Relaxed structures from a DFT study of an O vacancy in a stack of amorphous SiO2 between W(110) electrodes with 1.8 more O per nm²

They can include metastable forms and reference structures, such as a clean host or a free molecule. Learned potentials proposed many of the starting structures, and made any amorphous part.

A periodic cell (O87Si42W80), relaxed in r2SCAN:
209
Lattice="10.3903 0 0 -0.9665 10.9352 0 -0.2517 0.1854 28.5245" pbc="T T T"
W 4.75 1.206 0.018
W 9.836 2.622 0.034
W 4.09 9.517 0.044
W 9.179 10.75 0.021
W 1.882 4.649 0.066
W 6.993 6.093 0.058
W 1.55 7.476 0.057
W 9.433 8.012 0.068
W 3.538 0.294 2.186
W 0.908 0.931 2.2
W 8.626 1.635 2.16
W 5.977 2.352 2.201
W 3.333 3.004 2.2
W 0.655 3.654 2.199
W 8.407 4.358 2.191
W 5.722 5.06 2.182
W 3.089 5.748 2.196
W 0.43 6.39 2.213
W 8.164 7.074 2.175
W 5.49 7.801 2.201
W 2.843 8.492 2.203
W 0.189 9.144 2.226
W 7.905 9.825 2.172
W 5.253 10.545 2.236
W 7.417 0.623 4.448
W 2.117 1.976 4.436
W 7.18 3.347 4.429
W 1.87 4.71 4.439
W 9.601 5.401 4.414
W 6.941 6.075 4.438
W 4.277 6.775 4.427
W 1.637 7.444 4.445
W 9.366 8.139 4.436
W 6.707 8.813 4.423
W 1.384 10.187 4.449
W 9.118 10.87 4.436
W 4.766 1.302 4.458
W 9.839 2.655 4.455
W 4.513 4.039 4.452
W 4.03 9.52 4.454
W 0.655 3.688 6.643
W 8.156 7.128 6.645
W 5.472 7.803 6.646
W 3.567 0.264 6.717
W 0.897 0.949 6.705
W 8.634 1.658 6.702
W 5.969 2.332 6.743
W 3.325 3.009 6.699
W 8.382 4.372 6.684
W 5.732 5.063 6.667
W 3.049 5.745 6.715
W 0.418 6.407 6.677
W 2.829 8.475 6.675
W 0.203 9.12 6.691
W 7.932 9.88 6.657
W 5.25 10.544 6.719
W 4.245 6.852 8.733
W 2.012 1.98 8.815
W 7.184 3.398 8.842
W 9.634 5.377 8.771
W 6.956 6.142 8.84
W 6.722 8.8 8.792
W 9.788 2.693 8.908
W 1.856 4.714 8.869
W 9.372 8.141 8.865
W 4.096 9.468 8.938
W 1.458 10.095 8.863
W 9.134 10.781 8.861
W 7.395 0.613 9.036
W 4.751 1.315 9.026
W 4.475 4.005 9.024
W 1.615 7.45 9.205
O 3.001 0.673 10.035
O 0.432 1.489 10.329
O 6.233 4.637 10.323
O 8.241 2.504 10.471
O 3.185 4.755 10.604
O 4.533 2.653 10.716
Si 6.037 9.911 10.916
Si 7.602 7.825 10.952
O 1.402 7.276 11.125
O 9.215 7.612 11.401
O 4.392 9.689 11.386
Si 6.954 5.589 11.52
Si 3.461 3.496 11.625
Si 0.757 1.89 11.904
O 2.1 2.745 11.998
Si 8.417 3.086 12.011
O 8.204 4.687 12.046
O 6.904 8.938 12.003
Si 0.24 7.562 12.213
O 9.918 2.757 12.472
O 5.875 5.834 12.691
O 0.897 0.587 12.799
O 0.417 9.024 12.829
Si 3.929 10.111 12.899
O 7.347 2.46 13.026
O 4.069 3.976 13.035
O 2.429 10.674 13.003
O 5.902 0.357 13.274
Si 0.897 10.411 13.432
O 0.293 6.557 13.521
Si 4.848 5.192 13.749
O 4.178 8.893 13.911
Si 6.842 1.352 14.078
O 3.847 6.323 14.278
O 8.114 0.564 14.691
Si 3.608 7.78 14.911
O 5.618 4.656 15.036
Si 0.673 7.018 15.048
O 2.016 7.921 15.012
O 0.703 10.434 15.032
O 5.972 2.038 15.26
O -0.436 8.047 15.61
Si 6.013 3.468 16.021
O 0.894 5.863 16.148
Si -0.126 9.557 16.114
Si 8.525 0.21 16.214
O 8.814 10.186 16.314
O 7.566 3.765 16.375
O 4.251 8.015 16.369
O -0.164 3.688 16.89
O 6.312 10.441 16.943
O 8.875 1.544 17.015
Si 8.767 3.115 17.235
O 4.992 3.436 17.277
Si 0.909 4.795 17.361
O 2.425 4.233 17.481
O 0.714 9.569 17.486
O 5.035 0.331 18.03
Si 4.189 7.89 17.977
Si 3.679 3.545 18.239
O 4.839 6.451 18.315
Si 5.479 10.508 18.303
O 2.659 8.093 18.512
O 3.211 2.071 18.716
O 8.364 3.372 18.749
O 5.131 8.985 18.715
O 0.42 5.334 18.822
Si 1.459 9.153 18.846
Si 4.025 0.78 19.225
O 7.213 0.369 19.502
O 4.133 4.353 19.578
O 2.062 10.488 19.561
Si 5.117 5.64 19.692
O 6.652 5.137 19.854
O 0.36 8.532 19.855
Si 7.768 3.981 20.095
Si 0.218 5.02 20.415
O 4.951 1.135 20.517
Si 6.558 1.202 20.751
O 1.277 3.85 20.828
O 9.077 4.612 20.813
O 7.074 2.735 20.864
O 4.714 6.647 20.876
O 0.523 6.353 21.272
Si 0.191 7.933 21.355
O 9.082 8.175 21.93
O 6.927 0.477 22.142
O 3.933 8.928 22.053
O 2.82 2.012 22.207
Si 2.002 3.43 22.223
Si 4.885 7.596 22.173
O 1.28 8.639 22.305
O 6.464 7.913 22.352
O 2.981 4.632 22.65
O 9.32 1.418 22.824
Si 2.578 9.447 22.85
Si 7.878 8.365 23.003
Si 8.088 0.446 23.256
Si 2.842 0.786 23.32
O 0.814 3.256 23.319
O 4.378 6.738 23.435
O 7.71 9.903 23.437
O 1.263 0.713 23.826
Si 0.133 1.886 23.83
Si 3.749 5.327 23.878
O 4.957 4.35 24.327
O 8.25 7.558 24.363
O 2.832 8.939 24.376
O 3.753 1.134 24.638
O 7.513 0.981 24.689
O 7.415 3.594 24.933
O 2.735 5.593 25.094
O 9.748 2.223 25.226
Si 6.123 4.441 25.425
Si 8.146 2.256 25.466
O 6.57 5.992 25.604
Si 7.934 6.858 25.776
Si 2.507 8.85 25.933
Si 3.383 0.998 26.26
O 9.144 5.945 26.338
O 1.564 7.551 26.29
O 1.762 10.274 26.328
O 1.959 1.863 26.387
Si 2.2 5.944 26.588
O 5.586 3.856 26.837
O 3.875 8.579 26.8
O 7.596 7.895 27.037
O 7.939 2.278 27.107
O 7.309 10.572 27.342
W 9.415 5.501 28.235
W 1.806 2.157 28.271
W 7.104 0.805 28.494
W 6.901 3.567 28.517
W 4.276 4.322 28.469
W 4.091 6.969 28.488
W 6.472 9.066 28.478
W 1.12 10.353 28.513

A periodic cell (O87Si42W80), relaxed in r2SCAN:
209
Lattice="10.3903 0 0 -0.9665 10.9352 0 -0.2517 0.1854 28.5245" pbc="T T T"
W 4.752 1.209 0.016
W 9.838 2.625 0.033
W 4.09 9.52 0.041
W 9.18 10.753 0.018
W 1.883 4.652 0.063
W 6.994 6.095 0.056
W 1.551 7.478 0.053
W 9.434 8.015 0.065
W 3.538 0.296 2.183
W 0.908 0.934 2.198
W 8.627 1.638 2.158
W 5.978 2.355 2.199
W 3.333 3.006 2.197
W 0.656 3.657 2.196
W 8.408 4.36 2.189
W 5.722 5.062 2.181
W 3.09 5.75 2.194
W 0.431 6.392 2.211
W 8.164 7.077 2.173
W 5.491 7.804 2.199
W 2.843 8.495 2.2
W 0.189 9.146 2.223
W 7.906 9.827 2.17
W 5.253 10.547 2.233
W 7.417 0.626 4.446
W 2.117 1.978 4.433
W 7.18 3.35 4.427
W 4.513 4.041 4.45
W 1.87 4.712 4.437
W 9.601 5.403 4.412
W 6.941 6.077 4.436
W 4.277 6.778 4.425
W 1.637 7.447 4.442
W 9.366 8.141 4.433
W 6.707 8.815 4.42
W 1.384 10.189 4.446
W 9.118 10.872 4.433
W 4.766 1.304 4.455
W 9.839 2.658 4.452
W 4.03 9.522 4.452
W 0.655 3.69 6.641
W 8.156 7.13 6.643
W 5.472 7.805 6.644
W 3.566 0.267 6.714
W 0.897 0.951 6.703
W 8.634 1.66 6.7
W 5.969 2.334 6.74
W 3.325 3.012 6.696
W 8.382 4.374 6.682
W 5.731 5.065 6.665
W 3.049 5.748 6.714
W 0.418 6.409 6.675
W 2.829 8.477 6.673
W 0.204 9.122 6.688
W 7.932 9.883 6.654
W 5.25 10.547 6.716
W 4.244 6.856 8.731
W 2.013 1.983 8.812
W 7.185 3.399 8.838
W 9.636 5.382 8.771
W 6.958 6.147 8.839
W 6.722 8.805 8.789
W 9.789 2.696 8.906
W 1.855 4.719 8.866
W 9.373 8.143 8.86
W 4.097 9.472 8.934
W 1.458 10.098 8.861
W 9.134 10.783 8.859
W 7.396 0.615 9.036
W 4.751 1.318 9.023
W 4.474 4.006 9.02
W 1.615 7.454 9.212
O 3.003 0.675 10.033
O 0.434 1.492 10.327
O 6.227 4.633 10.316
O 8.241 2.504 10.469
O 3.184 4.758 10.601
O 4.536 2.656 10.714
Si 7.602 7.825 10.944
Si 6.04 9.911 10.916
O 1.402 7.301 11.134
O 9.21 7.591 11.397
O 4.4 9.696 11.395
Si 6.948 5.587 11.509
Si 3.465 3.501 11.623
Si 0.761 1.897 11.901
O 2.11 2.741 11.995
Si 8.422 3.086 12.008
O 8.192 4.684 12.047
O 6.909 8.936 11.999
Si 0.229 7.565 12.218
O 9.93 2.778 12.46
O 5.872 5.843 12.681
O 0.889 0.599 12.805
O 0.358 9.029 12.842
Si 3.92 10.12 12.901
O 7.373 2.444 13.033
O 4.066 3.989 13.033
O 2.405 10.637 12.981
O 5.838 0.41 13.283
Si 0.876 10.408 13.432
O 0.297 6.56 13.526
Si 4.853 5.201 13.747
O 4.198 8.914 13.923
Si 6.847 1.341 14.08
O 3.865 6.337 14.285
O 8.093 0.483 14.656
Si 3.619 7.796 14.912
O 5.632 4.652 15.023
Si 0.685 7.029 15.049
O 2.024 7.937 14.992
O 0.701 10.443 15.034
O 6.045 2.048 15.296
O -0.424 8.054 15.62
Si 6.033 3.489 16.035
Si -0.118 9.565 16.123
Si 8.524 0.203 16.19
O 0.922 5.88 16.153
O 8.823 10.194 16.334
O 7.561 3.842 16.437
O 4.25 8.028 16.375
O 8.865 1.581 16.913
O -0.161 3.714 16.891
O 6.324 10.45 16.956
Si 8.774 3.133 17.234
O 4.988 3.443 17.27
Si 0.919 4.811 17.365
O 2.429 4.236 17.491
O 0.732 9.577 17.489
O 5.044 0.335 18.04
Si 4.198 7.897 17.984
Si 3.684 3.549 18.243
O 4.849 6.456 18.312
Si 5.49 10.514 18.312
O 2.67 8.097 18.524
O 3.22 2.074 18.724
O 5.143 8.99 18.722
O 8.408 3.303 18.773
O 0.429 5.351 18.825
Si 1.469 9.158 18.853
Si 4.035 0.784 19.234
O 7.224 0.376 19.51
O 4.146 4.357 19.578
O 2.071 10.493 19.571
Si 5.142 5.636 19.68
O 6.676 5.117 19.806
O 0.367 8.537 19.858
Si 7.788 3.965 20.087
Si 0.227 5.028 20.416
O 4.961 1.138 20.527
Si 6.567 1.205 20.76
O 1.285 3.856 20.826
O 9.084 4.619 20.806
O 7.08 2.739 20.877
O 4.76 6.639 20.876
O 0.533 6.358 21.278
Si 0.2 7.938 21.357
O 9.09 8.178 21.932
O 3.937 8.921 22.043
O 6.938 0.474 22.148
O 2.828 2.016 22.206
Si 2.01 3.435 22.222
Si 4.901 7.598 22.169
O 1.286 8.648 22.308
O 6.473 7.934 22.358
O 2.988 4.639 22.647
O 9.328 1.428 22.825
Si 2.59 9.449 22.847
Si 7.891 8.374 23.007
Si 8.101 0.451 23.26
Si 2.85 0.789 23.317
O 0.824 3.263 23.319
O 4.393 6.739 23.43
O 7.735 9.913 23.443
O 1.271 0.719 23.824
Si 0.143 1.894 23.83
Si 3.759 5.331 23.875
O 4.964 4.35 24.323
O 8.258 7.562 24.364
O 2.846 8.94 24.373
O 3.76 1.137 24.636
O 7.524 0.985 24.691
O 7.423 3.599 24.933
O 2.749 5.601 25.093
O 9.757 2.231 25.226
Si 6.128 4.444 25.423
Si 8.154 2.262 25.466
O 6.572 5.996 25.601
Si 7.937 6.86 25.775
Si 2.514 8.852 25.929
Si 3.388 0.999 26.256
O 9.145 5.946 26.337
O 1.568 7.554 26.285
O 1.769 10.275 26.324
O 1.963 1.863 26.384
Si 2.201 5.946 26.584
O 5.59 3.859 26.834
O 3.879 8.577 26.799
O 7.597 7.897 27.036
O 7.943 2.282 27.107
O 7.31 10.575 27.34
W 9.416 5.504 28.234
W 1.807 2.159 28.268
W 7.105 0.808 28.492
W 6.902 3.57 28.516
W 4.277 4.324 28.466
W 4.093 6.972 28.486
W 6.473 9.069 28.476
W 1.121 10.355 28.51

A periodic cell (O87Si42W80), relaxed in HSE06:
209
Lattice="10.3903 0 0 -0.9665 10.9352 0 -0.2517 0.1854 28.5245" pbc="T T T"
W 4.75 1.2 0.044
W 7.163 3.387 0.011
W 4.353 6.789 -0.002
W 1.376 10.163 0.006
W 9.178 10.752 0.039
W 9.832 2.619 0.051
W 1.898 4.655 0.08
W 7.011 6.096 0.076
W 1.551 7.473 0.072
W 9.439 8.006 0.091
W 4.084 9.514 0.061
W 3.537 0.295 2.194
W 0.907 0.929 2.209
W 8.634 1.637 2.165
W 5.98 2.35 2.212
W 3.339 3.006 2.212
W 0.66 3.656 2.198
W 8.411 4.354 2.204
W 5.73 5.059 2.198
W 3.096 5.751 2.207
W 0.439 6.39 2.229
W 8.17 7.068 2.183
W 5.494 7.8 2.21
W 2.846 8.497 2.213
W 0.192 9.141 2.235
W 7.905 9.821 2.18
W 5.255 10.546 2.24
W 7.42 0.623 4.449
W 2.122 1.979 4.433
W 7.188 3.347 4.429
W 1.875 4.709 4.442
W 9.608 5.401 4.414
W 6.945 6.075 4.445
W 4.281 6.778 4.426
W 1.643 7.444 4.447
W 9.37 8.142 4.441
W 6.713 8.813 4.424
W 1.389 10.189 4.449
W 9.125 10.871 4.435
W 4.771 1.302 4.457
W 9.844 2.655 4.46
W 4.516 4.041 4.455
W 4.032 9.521 4.455
W 0.661 3.689 6.637
W 8.158 7.129 6.64
W 5.474 7.8 6.645
W 3.573 0.264 6.709
W 0.904 0.949 6.701
W 8.641 1.658 6.695
W 5.976 2.333 6.736
W 3.327 3.008 6.689
W 8.384 4.373 6.682
W 5.733 5.065 6.66
W 3.05 5.75 6.716
W 0.418 6.405 6.668
W 2.834 8.475 6.665
W 0.211 9.119 6.684
W 7.938 9.888 6.654
W 5.257 10.546 6.711
W 4.245 6.859 8.722
W 2.017 1.977 8.799
W 7.19 3.395 8.815
W 1.861 4.725 8.848
W 9.641 5.382 8.76
W 6.971 6.156 8.839
W 9.376 8.146 8.835
W 6.721 8.812 8.777
W 1.462 10.106 8.841
W 9.796 2.691 8.89
W 4.103 9.473 8.917
W 9.139 10.784 8.851
W 7.406 0.619 9.041
W 4.741 1.322 9.011
W 4.471 3.998 9.002
W 1.615 7.461 9.231
O 3.009 0.679 10.011
O 0.447 1.492 10.304
O 6.212 4.617 10.261
O 8.238 2.468 10.43
O 3.197 4.772 10.57
O 4.528 2.665 10.688
Si 7.603 7.838 10.916
Si 6.035 9.906 10.904
O 1.383 7.335 11.13
O 9.19 7.582 11.403
O 4.403 9.693 11.391
Si 6.94 5.563 11.455
Si 3.462 3.517 11.594
Si 0.771 1.906 11.877
O 2.105 2.768 11.974
Si 8.414 3.047 11.974
O 8.143 4.635 12.027
O 6.904 8.924 11.98
Si 0.205 7.582 12.218
O 9.928 2.777 12.42
O 5.855 5.863 12.609
O 0.914 0.623 12.798
O 0.319 9.044 12.842
Si 3.919 10.098 12.897
O 7.395 2.37 12.998
O 4.063 4.012 13.001
O 2.401 10.603 12.97
O 5.823 0.386 13.302
Si 0.874 10.411 13.427
O 0.282 6.57 13.516
Si 4.875 5.211 13.704
O 4.195 8.892 13.915
Si 6.853 1.31 14.074
O 3.908 6.328 14.31
O 8.082 0.445 14.668
O 5.708 4.642 14.934
Si 3.625 7.785 14.917
Si 0.675 7.024 15.04
O 2.029 7.902 14.978
O 0.71 10.442 15.03
O 6.069 2.051 15.278
O -0.418 8.061 15.616
Si 6.058 3.503 15.988
O 0.886 5.872 16.141
Si -0.109 9.568 16.12
Si 8.532 0.196 16.198
O 8.838 10.202 16.333
O 7.577 3.85 16.417
O 4.23 8.048 16.384
O 8.864 1.586 16.897
O -0.153 3.701 16.901
O 6.359 10.439 16.994
Si 8.774 3.134 17.225
O 4.986 3.492 17.197
Si 0.918 4.81 17.356
O 2.435 4.257 17.458
O 0.729 9.573 17.49
O 5.077 0.362 18.035
Si 4.19 7.922 17.992
Si 3.701 3.576 18.191
O 4.855 6.491 18.318
Si 5.506 10.525 18.333
O 2.666 8.121 18.54
O 3.248 2.1 18.67
O 5.131 9.01 18.735
O 8.386 3.308 18.757
O 0.448 5.34 18.823
Si 1.468 9.185 18.859
Si 4.048 0.815 19.207
O 7.225 0.377 19.542
O 4.165 4.371 19.531
O 2.076 10.533 19.537
Si 5.148 5.654 19.672
O 6.68 5.136 19.801
O 0.375 8.585 19.886
Si 7.785 3.977 20.074
Si 0.23 5.033 20.413
O 4.956 1.173 20.51
Si 6.557 1.229 20.768
O 9.087 4.62 20.785
O 7.078 2.759 20.871
O 1.282 3.868 20.852
O 4.756 6.632 20.883
O 0.513 6.375 21.259
Si 0.193 7.953 21.371
O 9.085 8.189 21.956
O 3.93 8.902 22.087
O 6.906 0.516 22.169
O 2.803 1.998 22.232
Si 1.993 3.42 22.245
Si 4.894 7.577 22.186
O 1.281 8.632 22.339
O 6.469 7.902 22.376
O 2.978 4.608 22.687
O 9.313 1.412 22.843
Si 2.581 9.428 22.89
Si 7.876 8.373 23.022
Si 8.073 0.456 23.273
Si 2.831 0.775 23.347
O 0.799 3.247 23.329
O 4.384 6.712 23.437
O 7.682 9.909 23.438
O 1.253 0.71 23.849
Si 0.124 1.88 23.845
Si 3.748 5.316 23.903
O 4.953 4.346 24.366
O 8.25 7.587 24.394
O 2.832 8.926 24.415
O 7.511 0.984 24.712
O 3.745 1.125 24.66
O 7.411 3.592 24.96
O 2.736 5.609 25.112
O 9.741 2.223 25.239
Si 8.143 2.257 25.488
Si 6.127 4.447 25.453
O 6.582 5.995 25.606
Si 7.932 6.867 25.794
Si 2.505 8.839 25.973
Si 3.399 0.986 26.284
O 9.152 5.957 26.346
O 1.551 7.547 26.317
O 1.967 1.852 26.412
O 1.771 10.27 26.355
Si 2.136 5.925 26.583
O 3.871 8.548 26.834
O 5.596 3.878 26.868
O 7.942 2.277 27.132
O 7.588 7.881 27.075
O 7.31 10.57 27.37
W 9.421 5.509 28.218
W 1.815 2.153 28.266
W 7.106 0.803 28.505
W 4.292 4.324 28.5
W 6.48 9.072 28.496

A periodic cell (O87Si42W80), relaxed in HSE06:
209
Lattice="10.3903 0 0 -0.9665 10.9352 0 -0.2517 0.1854 28.5245" pbc="T T T"
W 4.744 1.197 0.044
W 9.825 2.616 0.049
W 7.157 3.383 0.009
W 1.369 10.16 0.005
W 9.172 10.749 0.038
W 1.891 4.652 0.078
W 7.004 6.092 0.074
W 1.544 7.47 0.071
W 9.431 8.002 0.089
W 4.078 9.511 0.061
W 3.53 0.291 2.192
W 0.9 0.926 2.207
W 8.627 1.634 2.163
W 5.974 2.347 2.21
W 3.332 3.003 2.21
W 0.653 3.653 2.196
W 8.404 4.35 2.202
W 5.724 5.056 2.196
W 3.089 5.748 2.206
W 0.432 6.386 2.227
W 8.163 7.065 2.181
W 5.487 7.797 2.209
W 2.839 8.493 2.211
W 0.185 9.137 2.233
W 7.898 9.818 2.178
W 5.249 10.542 2.239
W 7.413 0.619 4.447
W 2.116 1.975 4.431
W 7.181 3.343 4.428
W 1.869 4.705 4.44
W 9.601 5.397 4.412
W 6.938 6.072 4.444
W 4.275 6.774 4.425
W 1.637 7.44 4.446
W 9.363 8.138 4.439
W 6.706 8.809 4.423
W 1.383 10.186 4.447
W 9.118 10.868 4.433
W 4.764 1.298 4.455
W 9.837 2.652 4.458
W 4.51 4.037 4.454
W 4.026 9.517 4.454
W 0.654 3.685 6.635
W 8.15 7.125 6.639
W 5.468 7.795 6.646
W 3.566 0.259 6.707
W 0.897 0.945 6.698
W 8.634 1.655 6.693
W 5.97 2.329 6.734
W 3.32 3.003 6.686
W 8.376 4.371 6.681
W 5.726 5.061 6.66
W 3.044 5.746 6.715
W 0.412 6.401 6.665
W 2.828 8.471 6.663
W 0.204 9.115 6.68
W 7.93 9.885 6.651
W 5.25 10.542 6.71
W 4.239 6.855 8.721
W 2.011 1.97 8.798
W 7.183 3.392 8.812
W 1.853 4.72 8.846
W 9.633 5.382 8.758
W 6.972 6.158 8.847
W 9.372 8.145 8.826
W 6.716 8.812 8.777
W 1.453 10.1 8.839
W 9.131 10.781 8.847
W 9.789 2.689 8.887
W 4.095 9.466 8.915
W 7.398 0.617 9.039
W 4.732 1.317 9.009
W 4.463 3.99 8.999
W 1.606 7.453 9.231
O 3.001 0.671 10.011
O 0.439 1.49 10.302
O 6.202 4.61 10.257
O 8.23 2.464 10.426
O 3.194 4.769 10.566
O 4.518 2.657 10.686
Si 7.605 7.844 10.92
Si 6.019 9.908 10.901
O 1.366 7.31 11.123
Si 6.932 5.558 11.449
O 4.384 9.692 11.38
O 9.171 7.589 11.456
Si 3.454 3.513 11.59
Si 0.763 1.901 11.876
O 2.088 2.779 11.969
Si 8.4 3.042 11.971
O 8.137 4.631 12.023
O 6.886 8.926 11.976
Si 0.206 7.578 12.227
O 9.91 2.754 12.426
O 5.847 5.861 12.604
O 0.927 0.614 12.789
O 0.384 9.041 12.835
Si 3.93 10.081 12.901
O 7.365 2.373 12.984
O 4.064 3.999 12.996
O 2.433 10.645 13.006
O 5.906 0.307 13.313
Si 0.898 10.419 13.43
O 0.286 6.566 13.524
Si 4.872 5.199 13.701
O 4.173 8.849 13.892
Si 6.862 1.311 14.079
O 3.892 6.3 14.317
O 8.132 0.535 14.706
O 5.714 4.637 14.927
Si 3.618 7.76 14.92
O 2.026 7.887 15.01
O 0.71 10.442 15.029
Si 0.668 7.016 15.051
O 6.013 2.035 15.249
O -0.425 8.061 15.611
Si 6.051 3.482 15.969
O 0.862 5.86 16.149
Si -0.107 9.565 16.119
Si 8.545 0.208 16.231
O 8.845 10.203 16.341
O 7.592 3.78 16.358
O 4.243 8.033 16.378
O -0.144 3.671 16.898
O 8.868 1.553 17.021
O 6.35 10.427 16.972
Si 8.777 3.124 17.231
O 4.997 3.494 17.196
Si 0.914 4.793 17.358
O 2.439 4.258 17.455
O 0.734 9.565 17.486
O 5.077 0.358 18.022
Si 4.195 7.915 17.987
Si 3.707 3.576 18.186
O 4.861 6.487 18.323
Si 5.505 10.52 18.319
O 2.67 8.114 18.533
O 3.253 2.099 18.66
O 8.362 3.402 18.737
O 5.133 9.007 18.728
O 0.439 5.321 18.824
Si 1.474 9.179 18.855
Si 4.052 0.812 19.197
O 7.227 0.374 19.526
O 4.168 4.368 19.529
O 2.081 10.53 19.53
Si 5.136 5.66 19.686
O 6.669 5.161 19.859
O 0.379 8.582 19.882
Si 7.779 4.001 20.09
Si 0.23 5.027 20.417
O 4.961 1.174 20.497
Si 6.563 1.226 20.753
O 9.09 4.617 20.808
O 7.089 2.754 20.854
O 1.283 3.863 20.854
O 4.718 6.644 20.885
O 0.52 6.374 21.253
Si 0.193 7.951 21.366
O 9.084 8.181 21.95
O 3.927 8.912 22.095
O 6.912 0.514 22.154
O 2.806 2.001 22.236
Si 1.994 3.422 22.249
Si 4.885 7.583 22.188
O 1.277 8.635 22.336
O 6.463 7.901 22.364
O 2.974 4.615 22.687
O 9.314 1.413 22.839
Si 2.574 9.432 22.892
Si 7.871 8.369 23.012
Si 8.074 0.454 23.263
Si 2.829 0.777 23.349
O 0.799 3.249 23.332
O 4.385 6.716 23.443
O 7.683 9.907 23.426
O 1.251 0.712 23.85
Si 0.121 1.882 23.845
Si 3.744 5.32 23.904
O 4.945 4.346 24.367
O 8.239 7.584 24.387
O 2.82 8.925 24.416
O 7.51 0.98 24.702
O 3.743 1.124 24.663
O 7.402 3.587 24.956
O 2.731 5.613 25.111
O 9.735 2.224 25.237
Si 8.136 2.253 25.483
Si 6.12 4.444 25.453
O 6.575 5.992 25.606
Si 7.926 6.866 25.79
Si 2.495 8.838 25.974
Si 3.393 0.985 26.285
O 9.146 5.958 26.342
O 1.54 7.546 26.317
O 1.962 1.852 26.411
O 1.763 10.27 26.355
Si 2.125 5.924 26.582
O 3.861 8.545 26.833
O 5.589 3.875 26.866
O 7.935 2.272 27.128
O 7.582 7.88 27.071
O 7.303 10.566 27.368
W 9.414 5.506 28.216
W 1.808 2.151 28.265
W 7.099 0.8 28.503
W 4.286 4.321 28.498
W 4.094 6.971 28.521
W 6.474 9.069 28.493
